Relaxed crystal structures

RbSc(CO3)2 (C2/c), relaxed in r2SCAN:
{"group": "C2/c", "cell": {"a": 8.593, "b": 9.517, "c": 6.958, "beta": 110.44}, "sites": [["Rb", "4e", 0, 0.1, 0.25], ["Sc", "4e", 0, 0.6636, 0.25], ["C", "8f", 0.2052, 0.3922, 0.212], ["O", "8f", 0.0861, 0.3359, 0.0657], ["O", "8f", 0.1556, 0.1725, 0.7097], ["O", "8f", 0.1879, 0.4876, 0.7848]]}

NaAl(CO3)2 (R-3), relaxed in r2SCAN:
{"group": "R-3", "cell": {"a": 4.625, "c": 15.63}, "sites": [["Na", "3a", 0, 0, 0], ["Al", "3b", 0, 0, 0.5], ["C", "6c", 0, 0, 0.2356], ["O", "18f", 0.2495, -0.049, 0.2371]]}

KBC2O6 (C2), relaxed in r2SCAN:
{"group": "C2", "cell": {"a": 6.873, "b": 4.725, "c": 7.59, "beta": 100.76}, "sites": [["K", "2b", 0, 0.493, 0.5], ["B", "2a", 0, -0.1402, 0], ["C", "4c", 0.7562, 0.0517, 0.1808], ["O", "4c", 0.8449, 0.05, 0.0425], ["O", "4c", 0.5851, 0.1883, 0.156], ["O", "4c", 0.8194, -0.0516, 0.3287]]}

CsBC2O6 (I-42d), relaxed in r2SCAN:
{"group": "I-42d", "cell": {"a": 6.492, "c": 14.215}, "sites": [["Cs", "4b", 0, 0, 0.5], ["B", "4a", 0, 0, 0], ["C", "8d", 0.023, 0.25, 0.125], ["O", "8d", 0.2113, 0.25, 0.125], ["O", "16e", -0.0929, 0.1595, 0.0605]]}

LiBC2O6 (I-42d), relaxed in r2SCAN:
{"group": "I-42d", "cell": {"a": 6.641, "c": 9.016}, "sites": [["Li", "4b", 0, 0, 0.5], ["B", "4a", 0, 0, 0], ["C", "8d", 0.2498, 0.25, 0.125], ["O", "8d", 0.4366, 0.25, 0.125], ["O", "16e", 0.1549, 0.0827, 0.0974]]}

LiBC2O6 (C2), relaxed in r2SCAN:
{"group": "C2", "cell": {"a": 6.322, "b": 5.403, "c": 6.276, "beta": 96}, "sites": [["Li", "2b", 0, 0.493, 0.5], ["B", "2a", 0, -0.3839, 0], ["C", "4c", 0.7247, -0.1937, 0.2124], ["O", "4c", 0.8242, -0.2181, 0.0419], ["O", "4c", 0.5647, -0.0327, 0.1903], ["O", "4c", 0.7605, -0.2976, 0.3854]]}

CaBe(CO3)2 (C2), relaxed in HSEsol:
{"group": "C2", "cell": {"a": 6.362, "b": 6.095, "c": 6.876, "beta": 98.41}, "sites": [["Ca", "2b", 0, 0.883, 0.5], ["Be", "2a", 0, 0.0442, 0], ["C", "4c", 0.7261, 0.2421, 0.2024], ["O", "4c", 0.8164, 0.2004, 0.0571], ["O", "4c", 0.5886, 0.4003, 0.1898], ["O", "4c", 0.7565, 0.1432, 0.3675]]}

CaBe(CO3)2 (C2221), relaxed in r2SCAN:
{"group": "C222_1", "cell": {"a": 5.985, "b": 6.528, "c": 13.485}, "sites": [["Ca", "4b", 0, 0.0901, 0.25], ["Be", "4a", 0.1858, 0, 0], ["C", "8c", 0.3771, 0.307, 0.1014], ["O", "8c", 0.3471, 0.1885, 0.0289], ["O", "8c", 0.5359, 0.444, 0.0959], ["O", "8c", 0.2661, 0.3068, 0.1828]]}

CaBe(CO3)2 (P-421m), relaxed in r2SCAN:
{"group": "P-42_1m", "cell": {"a": 6.47, "c": 6.337}, "sites": [["Ca", "2b", 0, 0, 0.5], ["Be", "2a", 0, 0, 0], ["C", "4e", 0.2814, 0.2186, 0.2382], ["O", "4e", 0.226, 0.274, 0.4235], ["O", "8f", 0.1909, 0.0638, 0.1515]]}

CaBe(CO3)2 (Pc), relaxed in r2SCAN:
{"group": "Pc", "cell": {"a": 6.579, "b": 4.472, "c": 8.671, "beta": 105.63}, "sites": [["Ca", "2a", 0.486, 0.025, 0.918], ["Be", "2a", 0.0603, 0.0805, 0.0843], ["C", "2a", 0.2558, 0.5939, 1.0375], ["C", "2a", 0.8461, 0.0326, 0.2951], ["O", "2a", 0.1257, 0.4268, 1.0786], ["O", "2a", 0.2641, 0.8771, 1.0795], ["O", "2a", 0.384, 0.5129, 0.9578], ["O", "2a", 1.02, 0.0272, 0.2569], ["O", "2a", 0.8513, 0.9926, 0.4454], ["O", "2a", 0.6651, 0.0723, 0.1997]]}

CaBe(CO3)2 (C2/c), relaxed in r2SCAN:
{"group": "C2/c", "cell": {"a": 9.821, "b": 7.862, "c": 6.528, "beta": 126.25}, "sites": [["Ca", "4e", 0, 0.2006, 0.25], ["Be", "4e", 0, 0.7715, 0.25], ["C", "8f", 0.2292, 0.4378, 0.1013], ["O", "8f", 0.1132, 0.3233, 0.0176], ["O", "8f", 0.116, 0.1024, 0.7105], ["O", "8f", 0.2008, 0.4148, 0.5137]]}
